Relaxed structures from a DFT study of an adlayer of WCp on Si-terminated tetragonal WSi2(112)

They can include metastable forms and reference structures, such as a clean host or a free molecule. Learned potentials proposed many of the starting structures, and made any amorphous part.

A slab (C35H35Si80W39), relaxed in rev-vdW-DF2 with the first 64 atoms held:
189
Lattice="12.8777 0 0 -0.055 12.8776 0 0 0 27.5" pbc="T T F"
Si 3.079 3.092 6
Si 9.518 3.092 6
Si 6.285 6.311 6
Si 12.723 6.311 6
Si 3.051 9.531 6
Si 9.49 9.531 6
Si 6.257 12.75 6
Si 12.696 12.75 6
Si 5.51 2.3 6.67
Si 11.949 2.3 6.67
Si 2.277 5.519 6.67
Si 8.715 5.519 6.67
Si 5.482 8.739 6.67
Si 11.921 8.739 6.67
Si 2.249 11.958 6.67
Si 8.688 11.958 6.67
W 1.479 1.485 7.322
W 7.918 1.485 7.322
W 4.685 4.705 7.322
W 11.123 4.705 7.322
W 1.451 7.924 7.322
W 7.89 7.924 7.322
W 4.657 11.144 7.322
W 11.096 11.144 7.322
Si 3.887 0.671 7.973
Si 10.326 0.671 7.973
Si 0.654 3.89 7.973
Si 7.093 3.89 7.973
Si 3.86 7.109 7.973
Si 10.299 7.109 7.973
Si 0.626 10.329 7.973
Si 7.065 10.329 7.973
Si 3.085 3.098 8.643
Si 9.524 3.098 8.643
Si 6.29 6.317 8.643
Si 12.729 6.317 8.643
Si 3.057 9.537 8.643
Si 9.496 9.537 8.643
Si 6.263 12.756 8.643
Si 12.702 12.756 8.643
W 5.493 2.283 9.294
W 11.932 2.283 9.294
W 2.26 5.503 9.294
W 8.699 5.503 9.294
W 5.465 8.722 9.294
W 11.904 8.722 9.294
W 2.232 11.941 9.294
W 8.671 11.941 9.294
Si 1.462 1.469 9.946
Si 7.901 1.469 9.946
Si 4.668 4.688 9.946
Si 11.107 4.688 9.946
Si 1.435 7.907 9.946
Si 7.874 7.907 9.946
Si 4.64 11.127 9.946
Si 11.079 11.127 9.946
Si 3.893 0.676 10.616
Si 10.332 0.676 10.616
Si 0.66 3.896 10.616
Si 7.099 3.896 10.616
Si 3.866 7.115 10.616
Si 10.304 7.115 10.616
Si 0.632 10.335 10.616
Si 7.071 10.335 10.616
W 9.498 9.535 11.231
W 3.079 3.098 11.288
W 9.522 3.08 11.257
W 6.289 6.318 11.271
W 12.719 6.31 11.286
W 3.04 9.534 11.28
W 6.256 12.742 11.271
W 12.693 12.749 11.281
Si 8.719 5.493 11.84
Si 5.485 2.271 11.922
Si 5.455 8.739 11.86
Si 11.917 8.732 11.935
Si 8.692 11.941 11.905
Si 11.936 2.273 11.977
Si 2.236 5.506 11.972
Si 2.217 11.939 11.973
Si 1.461 1.472 12.625
Si 7.912 1.473 12.564
Si 4.676 4.704 12.573
Si 11.13 4.684 12.61
Si 1.438 7.912 12.646
Si 4.634 11.147 12.621
Si 11.089 11.126 12.641
Si 7.906 7.943 12.674
W 7.11 3.891 13.143
W 10.314 7.137 13.139
W 7.095 10.349 13.133
W 3.903 0.682 13.2
W 10.337 0.683 13.19
W 0.654 3.908 13.222
W 3.872 7.13 13.179
W 0.637 10.337 13.209
Si 6.303 6.319 13.847
Si 9.431 9.477 13.925
Si 9.481 3.046 13.986
Si 3.061 3.103 14.023
Si 6.224 12.753 14.012
Si 12.682 6.268 14.122
Si 3.023 9.509 14.068
Si 8.745 5.571 14.25
Si 12.627 12.674 14.181
Si 5.506 8.813 14.291
Si 8.7 12.071 14.421
Si 5.558 2.39 14.46
Si 11.972 8.788 14.486
Si 12.003 2.409 14.578
Si 2.387 5.607 14.582
Si 2.391 12.017 14.557
W 7.896 1.537 15.128
W 4.849 4.793 15.129
W 1.504 1.479 15.194
W 10.926 4.774 15.203
W 4.836 11.057 15.237
W 10.912 11.072 15.24
W 1.472 7.929 15.264
H 6.967 6.782 16.194
H 7.495 10.199 16.165
H 4.379 7.292 16.343
H 9.491 1.951 16.476
H 6.628 2.218 16.527
C 6.208 6.078 16.524
H 11.172 7.379 16.47
H 2.614 10.368 16.542
H 4.061 1.295 16.639
H 2.861 3.687 16.625
H 0.078 10.021 16.553
C 4.844 6.403 16.727
C 6.606 10.57 16.653
H 6.873 12.79 16.697
H 7.311 4.174 16.84
H 8.741 6.414 16.787
C 10.963 6.372 16.809
C 3.027 1.478 16.907
C 2.395 2.753 16.889
C 6.388 4.724 16.902
C 9.654 5.841 16.902
C 0.75 9.282 16.926
C 2.133 9.46 16.874
C 6.26 11.924 16.873
H 10.954 0.56 16.958
C 9.484 11.697 16.977
H 8.525 12.178 16.959
C 10.736 12.377 17.087
C 1.029 2.577 17.184
H 0.306 3.371 17.205
C 11.895 5.343 17.198
H 5.581 8.683 17.229
H 8.976 9.512 17.195
C 5.547 9.764 17.154
C 9.713 10.309 17.178
C 2.036 0.502 17.256
C 8.78 1.674 17.295
C 7.359 1.9 17.334
C 9.759 4.489 17.309
C 4.193 5.279 17.312
H 0.095 5.447 17.252
C 0.796 1.189 17.418
C 5.144 4.228 17.401
C 0.481 7.987 17.442
C 2.74 8.28 17.366
C 11.722 11.411 17.426
H 2.152 12.321 17.428
H 8.946 3.816 17.535
C 11.126 4.178 17.501
C 11.074 10.141 17.48
C 4.993 11.969 17.501
H 3.77 8.168 17.637
H 12.737 0.758 17.739
H 3.173 5.237 17.662
C 1.718 7.355 17.68
C 4.569 10.638 17.699
H 12.761 11.605 17.66
H 4.965 3.25 17.829
H 12.416 7.582 17.755
H 11.5 9.205 17.797
H 11.47 3.229 17.893
H 4.513 12.846 17.909
H 1.839 6.389 18.157
H 3.696 10.351 18.267
C 9.191 1.425 18.622
C 6.924 1.742 18.661
H 10.208 1.235 18.955
H 5.895 1.779 19.011
C 8.056 1.466 19.448
H 8.049 1.27 20.519

A slab (C35H35Si80W39), relaxed in rev-vdW-DF2 with the first 64 atoms held:
189
Lattice="12.8777 0 0 -0.055 12.8776 0 0 0 27.5" pbc="T T F"
Si 3.079 3.092 6
Si 9.518 3.092 6
Si 6.285 6.311 6
Si 12.723 6.311 6
Si 3.051 9.531 6
Si 9.49 9.531 6
Si 6.257 12.75 6
Si 12.696 12.75 6
Si 5.51 2.3 6.67
Si 11.949 2.3 6.67
Si 2.277 5.519 6.67
Si 8.715 5.519 6.67
Si 5.482 8.739 6.67
Si 11.921 8.739 6.67
Si 2.249 11.958 6.67
Si 8.688 11.958 6.67
W 1.479 1.485 7.322
W 7.918 1.485 7.322
W 4.685 4.705 7.322
W 11.123 4.705 7.322
W 1.451 7.924 7.322
W 7.89 7.924 7.322
W 4.657 11.144 7.322
W 11.096 11.144 7.322
Si 3.887 0.671 7.973
Si 10.326 0.671 7.973
Si 0.654 3.89 7.973
Si 7.093 3.89 7.973
Si 3.86 7.109 7.973
Si 10.299 7.109 7.973
Si 0.626 10.329 7.973
Si 7.065 10.329 7.973
Si 3.085 3.098 8.643
Si 9.524 3.098 8.643
Si 6.29 6.317 8.643
Si 12.729 6.317 8.643
Si 3.057 9.537 8.643
Si 9.496 9.537 8.643
Si 6.263 12.756 8.643
Si 12.702 12.756 8.643
W 5.493 2.283 9.294
W 11.932 2.283 9.294
W 2.26 5.503 9.294
W 8.699 5.503 9.294
W 5.465 8.722 9.294
W 11.904 8.722 9.294
W 2.232 11.941 9.294
W 8.671 11.941 9.294
Si 1.462 1.469 9.946
Si 7.901 1.469 9.946
Si 4.668 4.688 9.946
Si 11.107 4.688 9.946
Si 1.435 7.907 9.946
Si 7.874 7.907 9.946
Si 4.64 11.127 9.946
Si 11.079 11.127 9.946
Si 3.893 0.676 10.616
Si 10.332 0.676 10.616
Si 0.66 3.896 10.616
Si 7.099 3.896 10.616
Si 3.866 7.115 10.616
Si 10.304 7.115 10.616
Si 0.632 10.335 10.616
Si 7.071 10.335 10.616
W 9.495 9.534 11.224
W 3.083 3.097 11.299
W 9.525 3.082 11.256
W 6.289 6.316 11.299
W 12.718 6.311 11.28
W 3.039 9.532 11.283
W 6.256 12.74 11.268
W 12.698 12.75 11.28
Si 5.489 2.271 11.931
Si 8.716 5.492 11.851
Si 5.452 8.732 11.869
Si 11.913 8.731 11.928
Si 8.685 11.941 11.902
Si 11.941 2.276 11.973
Si 2.245 5.502 11.961
Si 2.22 11.944 11.976
Si 1.473 1.476 12.631
Si 7.915 1.471 12.563
Si 4.681 4.699 12.625
Si 11.132 4.687 12.604
Si 1.431 7.914 12.625
Si 4.634 11.14 12.621
Si 11.087 11.135 12.595
Si 7.899 7.934 12.668
W 7.113 3.881 13.143
W 10.308 7.139 13.136
W 7.091 10.338 13.132
W 3.915 0.676 13.21
W 10.339 0.687 13.178
W 0.666 3.906 13.22
W 3.867 7.118 13.178
W 0.63 10.349 13.205
Si 6.287 6.303 13.929
Si 9.429 9.472 13.902
Si 9.492 3.061 13.976
Si 3.004 9.508 14.038
Si 6.241 12.726 14.006
Si 3.08 3.088 14.058
Si 12.681 6.265 14.079
Si 12.637 12.698 14.135
Si 8.744 5.578 14.268
Si 5.534 8.789 14.307
Si 8.715 12.04 14.41
Si 5.605 2.355 14.477
Si 2.405 5.584 14.547
Si 11.973 8.797 14.473
Si 11.999 2.423 14.575
Si 2.391 12.015 14.572
W 7.966 1.477 15.13
W 1.483 1.49 15.205
W 4.874 4.732 15.227
W 10.957 4.795 15.198
W 1.433 7.914 15.212
W 4.819 11.035 15.234
W 10.945 11.074 15.153
H 4.01 8.075 16.245
H 7.523 3.946 16.305
H 9.624 2.096 16.392
H 7.325 12.136 16.362
H 7.044 6.611 16.453
H 11.894 7.236 16.537
H 6.755 1.711 16.628
H 3.976 2.155 16.611
H 7.095 9.471 16.633
H 2 3.978 16.735
C 6.636 4.413 16.707
C 6.367 5.809 16.738
H 9.244 6.904 16.731
C 3.04 8.076 16.717
H 2.462 10.248 16.727
C 6.457 11.61 16.726
C 11.391 6.329 16.837
C 2.954 1.954 16.893
C 9.991 6.137 16.915
C 6.345 10.21 16.893
C 1.898 2.92 16.953
C 2.217 9.221 16.96
H 9.021 9.545 17.078
C 11.221 9.872 17.11
C 9.854 10.24 17.08
H 0.213 11.132 17.123
C 12.01 11.072 17.139
C 9.777 11.657 17.131
C 11.098 12.178 17.146
H 5.093 0.402 17.21
H 11.398 0.353 17.15
C 2.4 0.687 17.196
H 0.229 4.929 17.243
C 12.04 5.098 17.186
H 2.675 5.909 17.176
C 2.317 6.925 17.156
H 11.56 8.854 17.194
C 5.25 12.219 17.181
H 2.872 12.631 17.215
C 7.617 1.444 17.335
C 9.029 1.743 17.265
C 0.707 2.229 17.299
C 5.527 3.737 17.289
C 9.76 4.79 17.307
C 5.086 5.98 17.311
H 8.882 12.245 17.256
C 1.016 0.853 17.449
H 12.619 2.669 17.447
C 11.012 4.162 17.48
H 8.812 4.327 17.54
C 5.095 9.951 17.502
H 5.488 2.697 17.573
C 4.554 4.701 17.634
H 4.651 6.925 17.58
C 1.047 8.769 17.599
C 1.1 7.369 17.71
C 4.417 11.177 17.674
H 0.347 0.084 17.796
H 11.104 3.164 17.872
H 4.752 8.995 17.868
H 0.298 9.391 18.055
H 3.636 4.492 18.173
H 0.378 6.761 18.235
H 3.48 11.277 18.208
C 9.544 1.562 18.557
C 7.302 1.132 18.679
H 10.588 1.613 18.858
H 6.321 0.873 19.066
C 8.486 1.201 19.417
H 8.586 0.971 20.477

A slab (C40H40Si80W40), relaxed in rev-vdW-DF2 with the first 64 atoms held:
200
Lattice="12.8777 0 0 -0.055 12.8776 0 0 0 27.5" pbc="T T F"
Si 3.079 3.092 6
Si 9.518 3.092 6
Si 6.285 6.311 6
Si 12.723 6.311 6
Si 3.051 9.531 6
Si 9.49 9.531 6
Si 6.257 12.75 6
Si 12.696 12.75 6
Si 5.51 2.3 6.67
Si 11.949 2.3 6.67
Si 2.277 5.519 6.67
Si 8.715 5.519 6.67
Si 5.482 8.739 6.67
Si 11.921 8.739 6.67
Si 2.249 11.958 6.67
Si 8.688 11.958 6.67
W 1.479 1.485 7.322
W 7.918 1.485 7.322
W 4.685 4.705 7.322
W 11.123 4.705 7.322
W 1.451 7.924 7.322
W 7.89 7.924 7.322
W 4.657 11.144 7.322
W 11.096 11.144 7.322
Si 3.887 0.671 7.973
Si 10.326 0.671 7.973
Si 0.654 3.89 7.973
Si 7.093 3.89 7.973
Si 3.86 7.109 7.973
Si 10.299 7.109 7.973
Si 0.626 10.329 7.973
Si 7.065 10.329 7.973
Si 3.085 3.098 8.643
Si 9.524 3.098 8.643
Si 6.29 6.317 8.643
Si 12.729 6.317 8.643
Si 3.057 9.537 8.643
Si 9.496 9.537 8.643
Si 6.263 12.756 8.643
Si 12.702 12.756 8.643
W 5.493 2.283 9.294
W 11.932 2.283 9.294
W 2.26 5.503 9.294
W 8.699 5.503 9.294
W 5.465 8.722 9.294
W 11.904 8.722 9.294
W 2.232 11.941 9.294
W 8.671 11.941 9.294
Si 1.462 1.469 9.946
Si 7.901 1.469 9.946
Si 4.668 4.688 9.946
Si 11.107 4.688 9.946
Si 1.435 7.907 9.946
Si 7.874 7.907 9.946
Si 4.64 11.127 9.946
Si 11.079 11.127 9.946
Si 3.893 0.676 10.616
Si 10.332 0.676 10.616
Si 0.66 3.896 10.616
Si 7.099 3.896 10.616
Si 3.866 7.115 10.616
Si 10.304 7.115 10.616
Si 0.632 10.335 10.616
Si 7.071 10.335 10.616
W 3.074 3.087 11.267
W 9.52 3.096 11.266
W 6.286 6.318 11.269
W 12.723 6.304 11.271
W 3.047 9.526 11.267
W 9.493 9.534 11.266
W 12.695 12.743 11.271
W 6.258 12.757 11.269
Si 5.49 2.285 11.93
Si 2.252 5.493 11.942
Si 5.462 8.723 11.93
Si 2.225 11.932 11.942
Si 11.933 2.27 11.951
Si 8.694 5.51 11.957
Si 11.905 8.709 11.951
Si 8.666 11.949 11.957
Si 1.476 1.467 12.593
Si 7.919 1.496 12.585
Si 4.675 4.698 12.579
Si 11.124 4.706 12.582
Si 1.449 7.906 12.593
Si 7.891 7.935 12.585
Si 4.648 11.137 12.579
Si 11.097 11.145 12.582
W 3.911 0.675 13.173
W 10.339 0.683 13.188
W 0.667 3.883 13.186
W 7.094 3.929 13.173
W 3.883 7.114 13.173
W 10.312 7.122 13.188
W 0.639 10.322 13.186
W 7.066 10.368 13.173
Si 3.055 3.054 14.039
Si 9.516 3.116 13.966
Si 12.68 6.246 14.044
Si 6.281 6.308 14.021
Si 3.027 9.493 14.039
Si 9.489 9.555 13.966
Si 6.254 12.746 14.021
Si 12.652 12.685 14.044
Si 5.567 2.378 14.455
Si 12.013 2.36 14.52
Si 2.38 5.531 14.482
Si 5.539 8.817 14.455
Si 11.986 8.799 14.52
Si 2.352 11.97 14.482
Si 8.785 5.641 14.56
Si 8.758 12.08 14.56
W 1.501 1.389 15.159
W 7.918 1.617 15.154
W 4.688 4.707 15.151
W 11.105 4.691 15.173
W 1.473 7.828 15.159
W 7.89 8.056 15.153
W 4.66 11.146 15.151
W 11.077 11.129 15.173
H 5.738 6.098 16.518
H 5.709 12.538 16.519
H 4.826 3.418 16.636
H 4.8 9.857 16.636
H 11.24 6.37 16.707
H 11.211 12.808 16.708
H 9.603 3.719 16.79
H 12.742 4.186 16.836
H 9.576 10.158 16.789
H 12.714 10.625 16.837
H 3.908 1.913 16.86
C 8.883 2.914 16.887
C 7.488 3.093 16.946
H 6.984 4.045 16.851
H 3.88 8.353 16.859
C 8.856 9.352 16.887
C 7.461 9.532 16.946
H 6.957 10.484 16.852
C 2.858 1.691 16.981
C 1.759 2.617 17.05
H 1.849 3.698 17.021
C 2.831 8.131 16.98
C 1.731 9.056 17.049
H 1.821 10.137 17.02
C 2.348 0.381 17.131
H 10.169 1.154 17.125
C 9.169 1.547 17.09
C 2.321 6.82 17.131
H 10.142 7.592 17.124
C 9.142 7.985 17.089
C 0.572 1.836 17.22
C 6.89 1.829 17.228
H 2.896 5.907 17.196
C 0.545 8.275 17.219
C 6.863 8.268 17.228
H 2.867 12.345 17.196
C 0.944 0.47 17.26
C 7.935 0.857 17.324
H 12.434 2.182 17.307
C 4.509 4.304 17.293
C 0.917 6.909 17.26
C 7.908 7.296 17.324
H 12.406 8.62 17.307
C 4.482 10.743 17.293
H 5.838 1.663 17.421
C 11.832 4.339 17.436
C 10.993 5.506 17.353
C 5.223 5.572 17.351
H 5.811 8.102 17.421
C 11.804 10.778 17.436
C 10.964 11.944 17.353
C 5.196 12.011 17.352
H 0.262 6.076 17.456
H 0.233 12.515 17.456
H 7.789 6.252 17.589
H 7.761 12.691 17.589
C 10.224 5.558 18.549
C 10.195 11.995 18.548
C 4.07 4.008 18.618
C 4.044 10.446 18.617
C 11.541 3.702 18.669
C 5.143 6.032 18.666
C 11.512 10.14 18.669
C 5.115 12.471 18.667
H 9.521 6.328 18.837
H 9.49 12.765 18.837
H 3.548 3.11 18.931
H 3.522 9.547 18.931
H 5.551 0.535 19.052
H 12.012 2.81 19.072
H 5.525 6.973 19.052
H 11.984 9.248 19.072
C 10.559 4.452 19.333
C 10.53 10.888 19.333
C 4.445 5.068 19.436
C 4.417 11.506 19.436
H 10.108 4.196 20.29
H 10.079 10.632 20.289
H 4.204 5.165 20.493
H 4.176 11.603 20.493

A slab (C40H40Si80W40), relaxed in rev-vdW-DF2 with the first 64 atoms held:
200
Lattice="12.8777 0 0 -0.055 12.8776 0 0 0 27.5" pbc="T T F"
Si 3.079 3.092 6
Si 9.518 3.092 6
Si 6.285 6.311 6
Si 12.723 6.311 6
Si 3.051 9.531 6
Si 9.49 9.531 6
Si 6.257 12.75 6
Si 12.696 12.75 6
Si 5.51 2.3 6.67
Si 11.949 2.3 6.67
Si 2.277 5.519 6.67
Si 8.715 5.519 6.67
Si 5.482 8.739 6.67
Si 11.921 8.739 6.67
Si 2.249 11.958 6.67
Si 8.688 11.958 6.67
W 1.479 1.485 7.322
W 7.918 1.485 7.322
W 4.685 4.705 7.322
W 11.123 4.705 7.322
W 1.451 7.924 7.322
W 7.89 7.924 7.322
W 4.657 11.144 7.322
W 11.096 11.144 7.322
Si 3.887 0.671 7.973
Si 10.326 0.671 7.973
Si 0.654 3.89 7.973
Si 7.093 3.89 7.973
Si 3.86 7.109 7.973
Si 10.299 7.109 7.973
Si 0.626 10.329 7.973
Si 7.065 10.329 7.973
Si 3.085 3.098 8.643
Si 9.524 3.098 8.643
Si 6.29 6.317 8.643
Si 12.729 6.317 8.643
Si 3.057 9.537 8.643
Si 9.496 9.537 8.643
Si 6.263 12.756 8.643
Si 12.702 12.756 8.643
W 5.493 2.283 9.294
W 11.932 2.283 9.294
W 2.26 5.503 9.294
W 8.699 5.503 9.294
W 5.465 8.722 9.294
W 11.904 8.722 9.294
W 2.232 11.941 9.294
W 8.671 11.941 9.294
Si 1.462 1.469 9.946
Si 7.901 1.469 9.946
Si 4.668 4.688 9.946
Si 11.107 4.688 9.946
Si 1.435 7.907 9.946
Si 7.874 7.907 9.946
Si 4.64 11.127 9.946
Si 11.079 11.127 9.946
Si 3.893 0.676 10.616
Si 10.332 0.676 10.616
Si 0.66 3.896 10.616
Si 7.099 3.896 10.616
Si 3.866 7.115 10.616
Si 10.304 7.115 10.616
Si 0.632 10.335 10.616
Si 7.071 10.335 10.616
W 6.288 6.311 11.231
W 3.081 3.1 11.287
W 9.521 3.085 11.262
W 12.718 6.309 11.286
W 3.043 9.529 11.27
W 9.496 9.531 11.274
W 6.256 12.746 11.252
W 12.7 12.756 11.287
Si 5.491 2.28 11.944
Si 8.71 5.486 11.914
Si 5.452 8.722 11.932
Si 2.231 11.942 11.938
Si 8.673 11.935 11.918
Si 11.935 2.282 11.96
Si 2.253 5.509 11.98
Si 11.906 8.721 11.966
Si 7.896 7.939 12.536
Si 1.489 1.493 12.627
Si 7.914 1.476 12.576
Si 4.694 4.712 12.575
Si 11.128 4.693 12.587
Si 1.437 7.917 12.635
Si 4.647 11.133 12.577
Si 11.096 11.141 12.616
W 3.916 0.677 13.173
W 10.324 0.677 13.16
W 0.681 3.907 13.213
W 7.116 3.883 13.152
W 3.875 7.132 13.185
W 10.302 7.131 13.18
W 7.067 10.337 13.154
W 0.641 10.351 13.196
Si 6.308 6.351 13.846
Si 3.108 3.122 14.028
Si 3.041 9.503 14.034
Si 9.467 9.509 14.049
Si 6.224 12.746 13.953
Si 12.697 12.73 14.049
Si 9.429 2.983 14.075
Si 12.689 6.277 14.098
Si 8.762 5.58 14.418
Si 8.667 12.019 14.429
Si 5.615 2.364 14.537
Si 12.079 2.357 14.51
Si 5.541 8.807 14.507
Si 2.342 12.025 14.476
Si 2.431 5.619 14.607
Si 11.962 8.886 14.553
W 11.035 4.65 15.136
W 4.922 4.824 15.144
W 7.867 7.883 15.08
W 4.713 11.131 15.149
W 7.854 1.394 15.239
W 1.615 1.492 15.23
W 1.416 7.953 15.231
W 10.985 11.275 15.206
H 9.76 0.888 16.389
H 7.64 9.97 16.444
H 6.235 11.991 16.377
H 12.341 0.718 16.475
H 3.718 3.177 16.487
H 7.588 4.261 16.527
C 6.338 6.1 16.511
H 1.649 10.561 16.512
H 4.12 0.563 16.552
H 7.129 6.875 16.608
H 3.441 11.331 16.63
C 6.636 4.729 16.74
C 10.227 12.867 16.717
C 3.208 1.058 16.849
C 2.997 2.453 16.815
H 9.903 8.554 16.805
H 3.756 8.915 16.842
C 11.628 12.806 16.793
H 0.39 5.155 16.923
C 4.992 6.33 16.915
H 11.292 7.009 16.891
H 4.521 7.295 16.87
C 1.613 9.533 16.854
H 7.557 2.523 16.99
C 12.211 4.949 17.035
C 11.167 5.939 16.991
C 2.722 8.637 16.991
C 7.722 9.051 17.025
C 9.925 5.256 17.086
C 11.595 3.671 17.16
C 10.188 3.866 17.166
H 8.957 5.723 17.165
C 0.433 8.815 17.196
H 12.305 9.197 17.233
C 5.706 11.479 17.22
C 9.69 11.636 17.187
C 1.698 2.728 17.293
H 12.089 2.719 17.263
H 9.442 3.099 17.287
C 5.496 4.128 17.325
C 8.952 8.348 17.29
C 4.312 11.098 17.329
H 8.643 11.401 17.316
C 11.99 11.54 17.324
C 2.028 0.452 17.371
H 1.278 3.711 17.439
C 4.479 5.109 17.437
C 2.211 7.389 17.419
C 7.565 1.493 17.483
C 0.812 7.505 17.559
C 10.786 10.822 17.572
H 0.109 11.224 17.588
H 1.847 12.287 17.631
C 1.115 1.492 17.668
H 5.446 3.121 17.712
H 2.772 6.513 17.686
H 5.321 1.291 17.825
H 3.516 4.922 17.901
H 0.165 6.767 18
C 6.792 8.664 18.042
H 5.747 8.953 18.08
H 10.688 9.863 18.066
H 0.175 1.356 18.189
C 6.306 1.374 18.264
H 9.674 1.536 18.439
C 8.755 7.609 18.482
C 6.251 11.403 18.505
C 8.6 1.465 18.569
C 4.038 10.833 18.687
H 7.279 11.622 18.777
C 7.434 7.806 18.935
H 9.501 6.988 18.977
H 3.083 10.503 19.09
C 5.229 11.031 19.4
C 6.567 1.288 19.597
C 7.998 1.33 19.784
H 6.977 7.32 19.795
H 5.826 1.133 20.38
H 5.363 10.857 20.467
H 8.517 1.258 20.739

A slab (C45H45Si80W41), relaxed in rev-vdW-DF2 with the first 64 atoms held:
211
Lattice="12.8777 0 0 -0.055 12.8776 0 0 0 27.5" pbc="T T F"
Si 3.079 3.092 6
Si 9.518 3.092 6
Si 6.285 6.311 6
Si 12.723 6.311 6
Si 3.051 9.531 6
Si 9.49 9.531 6
Si 6.257 12.75 6
Si 12.696 12.75 6
Si 5.51 2.3 6.67
Si 11.949 2.3 6.67
Si 2.277 5.519 6.67
Si 8.715 5.519 6.67
Si 5.482 8.739 6.67
Si 11.921 8.739 6.67
Si 2.249 11.958 6.67
Si 8.688 11.958 6.67
W 1.479 1.485 7.322
W 7.918 1.485 7.322
W 4.685 4.705 7.322
W 11.123 4.705 7.322
W 1.451 7.924 7.322
W 7.89 7.924 7.322
W 4.657 11.144 7.322
W 11.096 11.144 7.322
Si 3.887 0.671 7.973
Si 10.326 0.671 7.973
Si 0.654 3.89 7.973
Si 7.093 3.89 7.973
Si 3.86 7.109 7.973
Si 10.299 7.109 7.973
Si 0.626 10.329 7.973
Si 7.065 10.329 7.973
Si 3.085 3.098 8.643
Si 9.524 3.098 8.643
Si 6.29 6.317 8.643
Si 12.729 6.317 8.643
Si 3.057 9.537 8.643
Si 9.496 9.537 8.643
Si 6.263 12.756 8.643
Si 12.702 12.756 8.643
W 5.493 2.283 9.294
W 11.932 2.283 9.294
W 2.26 5.503 9.294
W 8.699 5.503 9.294
W 5.465 8.722 9.294
W 11.904 8.722 9.294
W 2.232 11.941 9.294
W 8.671 11.941 9.294
Si 1.462 1.469 9.946
Si 7.901 1.469 9.946
Si 4.668 4.688 9.946
Si 11.107 4.688 9.946
Si 1.435 7.907 9.946
Si 7.874 7.907 9.946
Si 4.64 11.127 9.946
Si 11.079 11.127 9.946
Si 3.893 0.676 10.616
Si 10.332 0.676 10.616
Si 0.66 3.896 10.616
Si 7.099 3.896 10.616
Si 3.866 7.115 10.616
Si 10.304 7.115 10.616
Si 0.632 10.335 10.616
Si 7.071 10.335 10.616
W 6.304 6.328 11.243
W 3.087 3.08 11.293
W 9.524 3.085 11.321
W 12.705 6.325 11.265
W 3.042 9.532 11.265
W 9.493 9.538 11.286
W 6.235 12.745 11.285
W 12.704 12.732 11.276
Si 11.936 2.277 11.826
Si 5.467 2.281 11.939
Si 8.715 5.509 11.916
Si 11.943 8.706 11.908
Si 2.256 5.518 12.046
Si 5.481 8.743 11.961
Si 2.24 11.946 11.954
Si 8.64 11.958 11.96
Si 1.471 1.463 12.617
Si 7.866 1.48 12.583
Si 4.725 4.75 12.618
Si 11.119 4.743 12.635
Si 7.89 7.941 12.596
Si 11.082 11.175 12.622
Si 4.618 11.151 12.66
Si 1.355 7.853 12.833
W 0.593 3.853 13.106
W 7.141 3.909 13.115
W 10.333 0.694 13.243
W 10.321 7.111 13.21
W 3.94 7.162 13.175
W 0.633 10.379 13.248
W 7.061 10.39 13.223
W 3.842 0.705 13.278
Si 2.889 3.321 13.843
Si 3.007 9.475 13.785
Si 12.847 6.157 13.914
Si 6.32 6.302 13.857
Si 9.425 9.632 13.908
Si 12.641 12.685 13.914
Si 9.545 3.02 14.006
Si 6.216 12.758 14.03
Si 12.048 2.22 14.237
Si 11.707 9.154 14.391
Si 5.518 2.349 14.485
Si 8.597 5.65 14.537
Si 2.174 12.109 14.657
Si 5.748 8.78 14.759
Si 8.714 12.128 14.773
W 7.81 1.688 15.154
W 8.057 8.026 15.167
W 1.46 1.61 15.333
H 4.554 4.857 15.293
W 4.55 11.026 15.261
Si 11.044 7.069 15.538
W 3.64 7.854 15.642
C 10.095 3.65 15.815
H 11.051 4.196 15.822
H 1.901 5.333 15.765
W 3.795 2.696 16.011
C 8.928 4.589 16.054
C 4.12 5.45 16.111
W 2.279 10.001 16.092
H 0.706 8.583 16.224
C 7.818 3.585 16.305
C 2.74 5.724 16.341
H 9.904 10.149 16.37
H 4.46 0.59 16.52
H 11.686 1.015 16.648
H 6.855 3.993 16.622
H 7.27 10.441 16.578
H 12.495 3.628 16.744
C 9.223 9.356 16.65
C 7.829 9.549 16.823
C 4.574 12.387 16.818
W 9.225 0.513 16.945
C 12.682 1.38 16.903
C 9.922 2.608 16.948
H 12.714 6.477 16.924
H 11.726 10.273 16.906
C 0.212 2.748 16.961
H 9.136 5.169 16.966
C 4.881 6.244 17.012
H 6.757 12.285 17.025
H 5.965 6.254 17.053
C 9.602 8.037 17.079
C 8.449 2.583 17.207
C 0.9 0.564 17.288
C 7.283 8.346 17.346
C 0.531 8.87 17.306
C 5.801 11.813 17.263
C 1.563 2.78 17.376
C 8.34 7.401 17.434
C 3.53 11.494 17.417
C 2.656 6.598 17.453
H 0.768 12.37 17.45
C 2.011 1.427 17.601
H 2.107 3.688 17.635
H 6.249 8.219 17.643
H 2.55 11.946 17.586
H 5.448 3.869 17.671
C 12.253 9.708 17.686
H 10.593 2.818 17.796
H 8.221 6.402 17.845
W 11.678 7.538 17.767
H 1.72 6.933 17.876
C 3.977 6.947 17.855
H 2.925 1.144 18.124
H 5.93 1.283 18.11
C 4.714 3.179 18.108
C 1.696 9.324 18.116
H 7.982 2.537 18.195
H 10.49 10.817 18.209
C 5.531 10.955 18.409
H 2.448 8.635 18.492
C 4.193 10.795 18.539
H 7.916 11.017 18.482
C 9.996 11.721 18.517
C 5.222 1.913 18.637
H 4.253 7.613 18.672
C 8.601 11.824 18.671
H 10.45 4.942 18.784
C 10.634 0.084 18.899
H 11.69 0.331 18.924
H 0.269 5.147 18.95
C 12.709 10.464 18.879
C 8.337 0.252 19.114
C 1.142 10.252 19.111
H 6.264 10.476 19.055
C 3.867 3.714 19.18
H 3.388 4.692 19.165
C 11.004 5.797 19.165
C 12.429 5.908 19.246
C 9.576 0.947 19.273
H 3.698 10.198 19.297
H 7.351 0.632 19.361
H 12.08 11.093 19.5
H 9.685 1.973 19.614
C 10.453 6.998 19.713
C 4.623 1.657 19.849
H 9.397 7.238 19.792
C 12.743 7.17 19.834
H 1.705 10.666 19.95
H 0.861 7.558 20.03
C 11.516 7.838 20.131
C 3.785 2.783 20.187
H 4.753 0.758 20.452
H 11.42 8.823 20.577
H 3.189 2.874 21.095
